Relaxed point defects in Cd2OS (I-42d)

Each is one defect in a periodic cell, named by the atoms that it adds and removes. Nearby atoms may have rearranged, and its site needn't be the most stable one. Unless it was free, the lattice is the bulk crystal's, which may come from another functional.

V in place of one Cd atom (Cd23O12S12V, charge +3), loosely relaxed in r2SCAN:
48
Lattice="2.7392 -8.2176 -5.4022 2.7392 8.2176 -5.4022 8.2176 -2.7392 5.4022" pbc="T T T"
O 5.488 -2.759 -8.059
Cd 4.069 -3.813 -6.756
Cd 6.819 -1.652 -6.732
Cd 4.054 1.53 -6.681
O 8.177 -2.731 -5.416
S 10.856 -0.018 -5.445
S 5.557 0.05 -5.391
O 2.76 2.71 -5.413
O 8.215 2.739 -5.367
S 5.316 -5.625 -5.296
S 5.431 5.44 -5.339
O 3.021 -7.874 -5.067
V 3.947 -6.846 -4.065
Cd 3.836 -1.328 -4.115
Cd 7.137 -4.09 -4.044
Cd 9.193 -1.335 -4.037
Cd 3.783 4.035 -4.001
Cd 12.573 -4.145 -3.931
Cd 7.11 1.448 -3.948
O 3.009 -5.815 -3.083
S 5.324 -8.077 -2.838
O 8.208 -5.491 -2.75
S 5.424 -2.753 -2.754
S 10.939 -2.679 -2.765
O 2.753 0.011 -2.712
O 8.168 0.012 -2.658
S 10.99 2.686 -2.652
O 8.214 5.494 -2.686
S 5.43 2.77 -2.585
Cd 9.529 -9.712 -1.467
Cd 6.837 -6.489 -1.362
Cd 9.572 -4.349 -1.414
Cd 1.492 -1.181 -1.44
Cd 4.132 1.033 -1.35
Cd 4.195 -4.303 -1.252
Cd 6.811 -1.117 -1.34
Cd 9.571 1.038 -1.323
Cd 6.868 4.409 -1.308
O 10.947 -5.449 -0.037
S 8.187 -2.774 -0.013
O 5.468 -0.001 0.044
S 8.304 2.789 -0.013
Cd 9.751 -6.787 1.178
Cd 4.406 -1.411 1.316
Cd 9.859 -1.422 1.296
Cd 6.626 1.399 1.306
Cd 6.603 -4.129 1.408
S 8.285 0.007 2.67

V in place of one Cd atom (Cd23O12S12V, charge +1, atomic moments summing to 1.8 μB), loosely relaxed in r2SCAN:
48
Lattice="2.7392 -8.2176 -5.4022 2.7392 8.2176 -5.4022 8.2176 -2.7392 5.4022" pbc="T T T"
O 5.494 -2.741 -8.066
Cd 4.136 1.627 -6.757
Cd 4.138 -3.853 -6.722
Cd 6.855 -1.601 -6.748
O 8.189 -2.739 -5.414
S 5.485 0.017 -5.37
S 10.884 -0.001 -5.446
O 2.781 2.725 -5.421
S 5.471 5.451 -5.401
S 5.359 -5.602 -5.304
O 2.864 -8.007 -5.193
Cd 7.108 -4.138 -4.093
Cd 3.793 -1.359 -4.054
V 3.805 -6.858 -4.037
Cd 12.614 -4.093 -3.969
Cd 9.245 -1.361 -4.043
Cd 7.112 1.418 -4.011
Cd 3.813 4.087 -4.024
O 2.858 -5.662 -2.924
S 5.378 -8.139 -2.805
O 8.22 -5.485 -2.742
S 5.456 -2.759 -2.739
S 10.938 -2.704 -2.711
O 2.724 0.005 -2.675
O 8.196 0.02 -2.684
S 5.454 2.758 -2.625
Cd 9.612 -9.805 -1.364
Cd 6.814 -6.534 -1.402
Cd 4.104 -4.396 -1.381
Cd 9.588 -4.399 -1.382
Cd 6.827 -1.109 -1.36
Cd 1.375 -1.059 -1.308
Cd 4.096 1.075 -1.316
Cd 9.601 1.064 -1.348
Cd 6.87 4.418 -1.334
O 5.46 -5.469 -0.008
O 10.958 -5.486 -0.017
S 8.215 -2.76 -0.018
O 5.491 -0.001 0.017
S 8.3 2.791 -0.008
Cd 9.825 -6.858 1.267
Cd 4.397 -1.372 1.348
Cd 9.885 -1.397 1.315
Cd 6.62 1.39 1.315
Cd 6.581 -4.122 1.362
S 8.27 -5.481 2.729
O 5.506 -2.714 2.717
S 8.261 0.01 2.672

V in place of one Cd atom (Cd23O12S12V, charge -1, atomic moments summing to 1.8 μB), loosely relaxed in r2SCAN:
48
Lattice="2.7392 -8.2176 -5.4022 2.7392 8.2176 -5.4022 8.2176 -2.7392 5.4022" pbc="T T T"
O 5.493 -2.743 -8.083
Cd 6.855 -1.606 -6.766
Cd 4.159 1.626 -6.761
Cd 4.139 -3.831 -6.729
O 8.191 -2.736 -5.43
S 5.484 0.005 -5.363
S 10.891 0.004 -5.444
O 2.786 2.72 -5.438
O 8.19 2.741 -5.413
S 5.469 5.465 -5.401
S 5.363 -5.579 -5.305
O 2.859 -7.998 -5.192
V 3.81 -6.833 -4.073
Cd 7.122 -4.114 -4.079
Cd 12.629 -4.088 -3.998
Cd 3.793 -1.377 -4.037
Cd 9.259 -1.375 -4.048
Cd 7.125 1.41 -4.008
Cd 3.815 4.087 -4.041
O 2.858 -5.682 -2.944
S 5.351 -8.106 -2.821
O 8.218 -5.481 -2.74
S 5.457 -2.768 -2.709
S 10.952 -2.716 -2.702
O 2.724 0.007 -2.678
O 8.203 0.005 -2.691
S 5.453 2.753 -2.63
Cd 9.602 -9.831 -1.356
Cd 6.819 -6.526 -1.396
Cd 4.079 -4.421 -1.375
Cd 9.579 -4.405 -1.369
Cd 9.599 1.063 -1.356
Cd 6.842 -1.103 -1.348
Cd 1.37 -1.045 -1.305
Cd 4.098 1.072 -1.318
Cd 6.88 4.413 -1.33
O 10.956 -5.489 -0.011
S 8.217 -2.757 0.001
O 5.487 -0.004 0.013
S 8.289 2.773 -0.002
Cd 9.838 -6.858 1.295
Cd 9.898 -1.382 1.318
Cd 6.605 1.377 1.329
Cd 6.557 -4.124 1.359
Cd 4.386 -1.353 1.362
S 8.264 -5.471 2.731
O 5.493 -2.71 2.709
S 8.262 0.001 2.693

V in place of one Cd atom (Cd23O12S12V, atomic moments summing to 2.3 μB), loosely relaxed in r2SCAN:
48
Lattice="2.7392 -8.2176 -5.4022 2.7392 8.2176 -5.4022 8.2176 -2.7392 5.4022" pbc="T T T"
O 5.504 -2.738 -8.088
Cd 6.868 -1.597 -6.775
Cd 4.153 1.626 -6.77
Cd 4.144 -3.828 -6.737
O 8.2 -2.727 -5.431
S 5.496 0.015 -5.379
O 2.793 2.73 -5.441
S 5.372 -5.571 -5.315
O 2.869 -7.994 -5.206
V 3.811 -6.825 -4.072
Cd 7.125 -4.11 -4.088
Cd 9.267 -1.361 -4.054
Cd 12.641 -4.082 -4.003
Cd 3.805 -1.362 -4.049
Cd 7.128 1.413 -4.016
Cd 3.829 4.095 -4.047
O 2.863 -5.669 -2.94
S 5.366 -8.104 -2.83
O 8.229 -5.473 -2.747
S 5.467 -2.751 -2.723
S 10.957 -2.711 -2.718
O 2.733 0.014 -2.683
O 8.213 0.017 -2.693
S 5.461 2.76 -2.634
Cd 9.616 -9.811 -1.365
Cd 6.824 -6.523 -1.409
Cd 4.106 -4.407 -1.386
Cd 9.592 -4.394 -1.379
Cd 6.847 -1.096 -1.356
Cd 9.609 1.079 -1.359
Cd 1.385 -1.046 -1.311
Cd 4.106 1.082 -1.322
Cd 6.883 4.417 -1.337
S 8.159 -8.203 -0.054
O 5.464 -5.47 -0.014
O 10.964 -5.479 -0.017
S 2.747 -2.754 -0.012
S 8.226 -2.748 -0.015
O 5.495 0.004 0.009
S 8.299 2.787 -0.008
Cd 9.844 -6.851 1.284
Cd 9.901 -1.38 1.308
Cd 6.618 1.39 1.317
Cd 6.575 -4.114 1.351
Cd 4.396 -1.354 1.353
S 8.275 -5.463 2.723
O 5.507 -2.704 2.708
S 8.271 0.011 2.678

V in place of one Cd atom (Cd23O12S12V, charge +2, atomic moments summing to 0.9 μB), loosely relaxed in r2SCAN:
48
Lattice="2.7392 -8.2176 -5.4022 2.7392 8.2176 -5.4022 8.2176 -2.7392 5.4022" pbc="T T T"
O 5.494 -2.756 -8.06
Cd 6.863 -1.603 -6.779
Cd 4.132 -3.849 -6.708
Cd 4.082 1.567 -6.705
O 8.177 -2.734 -5.427
S 5.525 0.03 -5.389
S 10.868 -0.012 -5.438
O 2.767 2.721 -5.417
O 8.22 2.732 -5.388
S 5.462 5.434 -5.37
S 5.329 -5.621 -5.262
O 2.953 -7.958 -5.139
V 3.783 -6.849 -4.056
Cd 7.122 -4.126 -4.083
Cd 3.819 -1.337 -4.079
Cd 9.207 -1.358 -4.041
Cd 7.11 1.428 -3.981
Cd 3.802 4.06 -4.014
Cd 12.593 -4.135 -3.947
O 2.933 -5.741 -2.999
S 5.341 -8.085 -2.857
S 5.454 -2.75 -2.755
O 8.222 -5.485 -2.744
S 10.943 -2.69 -2.746
O 2.739 0.012 -2.683
O 8.186 0.014 -2.671
S 11.003 2.718 -2.654
S 5.439 2.757 -2.606
Cd 9.553 -9.743 -1.437
Cd 6.823 -6.526 -1.403
Cd 9.588 -4.378 -1.397
Cd 1.445 -1.124 -1.361
Cd 4.186 -4.339 -1.309
Cd 6.823 -1.111 -1.345
Cd 4.102 1.071 -1.31
Cd 9.583 1.057 -1.336
Cd 6.865 4.409 -1.326
O 10.957 -5.468 -0.019
S 8.209 -2.767 -0.014
O 5.485 0.001 0.026
S 8.297 2.791 -0.014
Cd 9.786 -6.814 1.227
Cd 4.388 -1.371 1.337
Cd 9.871 -1.408 1.312
Cd 6.621 1.394 1.312
Cd 6.597 -4.125 1.383
O 5.485 -2.718 2.708
S 8.278 0.015 2.679

V in place of one Cd atom (Cd23O12S12V, charge +3), loosely relaxed in HSE06:
48
Lattice="2.7392 -8.2176 -5.4022 2.7392 8.2176 -5.4022 8.2176 -2.7392 5.4022" pbc="T T T"
O 5.488 -2.762 -8.05
Cd 4.06 -3.822 -6.764
Cd 6.811 -1.653 -6.72
Cd 4.03 1.507 -6.662
O 8.177 -2.73 -5.411
S 5.551 0.046 -5.383
S 10.847 -0.006 -5.449
O 2.75 2.71 -5.404
O 8.226 2.742 -5.356
S 5.31 -5.634 -5.29
S 5.435 5.439 -5.334
O 3.035 -7.871 -5.057
V 3.937 -6.849 -4.061
Cd 3.846 -1.338 -4.122
Cd 7.136 -4.089 -4.039
Cd 9.202 -1.33 -4.039
Cd 3.789 4.036 -4
Cd 12.568 -4.152 -3.919
Cd 7.101 1.447 -3.949
O 3.018 -5.824 -3.092
S 5.323 -8.067 -2.837
O 8.207 -5.488 -2.754
S 5.434 -2.751 -2.757
S 10.931 -2.683 -2.767
O 2.764 0.004 -2.72
O 8.172 0.017 -2.662
S 10.993 2.682 -2.657
O 8.205 5.503 -2.687
S 5.434 2.769 -2.587
Cd 9.506 -9.685 -1.479
Cd 1.524 -1.21 -1.46
Cd 6.839 -6.481 -1.361
Cd 9.569 -4.343 -1.415
Cd 4.135 1.032 -1.357
Cd 6.82 -1.123 -1.349
Cd 9.57 1.046 -1.321
Cd 6.867 4.403 -1.305
Cd 4.227 -4.275 -1.225
O 10.948 -5.45 -0.046
S 8.186 -2.772 -0.013
O 5.471 -0.007 0.031
S 8.298 2.79 -0.007
Cd 9.742 -6.778 1.159
Cd 4.406 -1.41 1.303
Cd 9.848 -1.423 1.308
Cd 6.621 1.397 1.301
Cd 6.614 -4.123 1.418
S 8.274 0.007 2.664

V in place of one Cd atom (Cd23O12S12V, charge +2, atomic moments summing to 0.9 μB), relaxed in HSE06:
48
Lattice="2.7392 -8.2176 -5.4022 2.7392 8.2176 -5.4022 8.2176 -2.7392 5.4022" pbc="T T T"
O 5.494 -2.76 -8.052
Cd 6.857 -1.601 -6.768
Cd 4.128 -3.86 -6.709
Cd 4.069 1.551 -6.693
O 8.177 -2.733 -5.422
S 5.519 0.027 -5.381
S 10.87 -0.003 -5.436
O 2.759 2.723 -5.411
O 8.228 2.732 -5.386
S 5.465 5.429 -5.373
S 5.324 -5.627 -5.255
O 2.965 -7.957 -5.141
V 3.773 -6.849 -4.056
Cd 7.116 -4.123 -4.076
Cd 3.826 -1.344 -4.08
Cd 9.22 -1.355 -4.044
Cd 7.105 1.425 -3.987
Cd 3.811 4.061 -4.012
Cd 12.584 -4.147 -3.936
O 2.945 -5.741 -2.997
S 5.334 -8.084 -2.86
S 5.46 -2.746 -2.751
O 8.22 -5.485 -2.746
S 10.942 -2.695 -2.745
O 2.749 0.012 -2.69
O 8.191 0.017 -2.676
S 11.005 2.722 -2.658
S 5.446 2.754 -2.611
Cd 9.538 -9.727 -1.442
Cd 6.824 -6.531 -1.405
Cd 9.583 -4.373 -1.398
Cd 1.466 -1.133 -1.37
Cd 4.202 -4.331 -1.305
Cd 6.828 -1.112 -1.349
Cd 4.105 1.074 -1.313
Cd 9.584 1.066 -1.339
Cd 6.861 4.405 -1.326
O 10.959 -5.466 -0.026
S 8.207 -2.763 -0.016
O 5.484 -0.002 0.022
S 8.29 2.79 -0.01
Cd 9.779 -6.803 1.217
Cd 4.381 -1.374 1.326
Cd 9.86 -1.406 1.319
Cd 6.622 1.39 1.312
Cd 6.602 -4.118 1.383
O 5.478 -2.712 2.708
S 8.272 0.014 2.678

V in place of one Cd atom (Cd23O12S12V, charge +1, atomic moments summing to 1.8 μB), relaxed in HSE06:
48
Lattice="2.7392 -8.2176 -5.4022 2.7392 8.2176 -5.4022 8.2176 -2.7392 5.4022" pbc="T T T"
O 5.493 -2.748 -8.07
Cd 6.852 -1.601 -6.758
Cd 4.124 1.608 -6.756
Cd 4.129 -3.856 -6.727
O 8.191 -2.731 -5.415
S 5.485 0.016 -5.375
S 10.895 0.008 -5.436
O 2.776 2.73 -5.426
O 8.208 2.74 -5.406
S 5.485 5.444 -5.405
S 5.355 -5.59 -5.291
O 2.865 -8.018 -5.206
Cd 7.106 -4.127 -4.084
Cd 3.806 -1.365 -4.053
V 3.781 -6.845 -4.05
Cd 12.617 -4.1 -3.981
Cd 9.261 -1.359 -4.044
Cd 7.107 1.409 -4.014
Cd 3.829 4.09 -4.033
O 2.849 -5.667 -2.907
S 5.363 -8.125 -2.829
O 8.216 -5.485 -2.74
S 5.462 -2.753 -2.731
S 10.941 -2.716 -2.715
O 2.731 0.008 -2.682
O 8.203 0.019 -2.684
S 5.458 2.754 -2.632
Cd 9.605 -9.797 -1.357
Cd 6.815 -6.549 -1.405
Cd 4.123 -4.4 -1.382
Cd 9.58 -4.394 -1.376
Cd 6.832 -1.108 -1.358
Cd 9.599 1.086 -1.35
Cd 1.4 -1.072 -1.308
Cd 4.095 1.085 -1.318
Cd 6.868 4.406 -1.33
O 10.955 -5.485 -0.014
S 8.213 -2.752 -0.015
O 5.484 -0.002 0.013
S 8.283 2.782 0.002
Cd 9.833 -6.854 1.287
Cd 4.39 -1.373 1.349
Cd 9.879 -1.391 1.314
Cd 6.614 1.382 1.322
Cd 6.584 -4.116 1.361
S 8.269 -5.468 2.73
O 5.503 -2.711 2.724
S 8.258 0.001 2.681

V in place of one Cd atom (Cd23O12S12V, atomic moments summing to 0.9 μB), loosely relaxed in HSE06:
48
Lattice="2.7392 -8.2176 -5.4022 2.7392 8.2176 -5.4022 8.2176 -2.7392 5.4022" pbc="T T T"
O 5.493 -2.743 -8.073
Cd 6.858 -1.593 -6.779
Cd 4.136 -3.843 -6.728
Cd 4.108 1.598 -6.725
S 10.884 -0.002 -5.468
O 8.187 -2.726 -5.445
S 5.505 0.031 -5.393
O 2.773 2.732 -5.43
S 5.452 5.462 -5.395
S 5.329 -5.618 -5.273
O 2.965 -7.936 -5.15
V 3.788 -6.825 -4.069
Cd 7.135 -4.101 -4.079
Cd 9.241 -1.355 -4.065
Cd 3.82 -1.348 -4.073
Cd 12.596 -4.132 -3.978
Cd 7.12 1.431 -4.003
Cd 3.815 4.079 -4.032
O 2.971 -5.709 -2.995
S 5.334 -8.067 -2.876
O 8.229 -5.472 -2.758
S 5.465 -2.754 -2.745
S 10.969 -2.693 -2.747
O 2.744 0.022 -2.702
O 8.196 0.014 -2.701
S 5.447 2.752 -2.623
Cd 9.574 -9.795 -1.421
Cd 6.84 -6.51 -1.407
Cd 9.596 -4.373 -1.406
Cd 1.427 -1.092 -1.374
Cd 6.844 -1.107 -1.36
Cd 9.587 1.06 -1.358
Cd 4.16 -4.356 -1.325
Cd 4.112 1.065 -1.327
Cd 6.875 4.417 -1.343
O 5.485 -5.481 -0.003
O 10.969 -5.465 -0.034
S 8.215 -2.757 -0.021
O 5.495 -0.001 0.006
S 8.283 2.784 -0.024
Cd 9.795 -6.809 1.215
Cd 4.396 -1.367 1.318
Cd 9.875 -1.384 1.308
Cd 6.619 1.387 1.312
Cd 6.592 -4.121 1.364
S 8.274 -5.498 2.729
O 5.483 -2.709 2.684
S 8.273 0.007 2.684
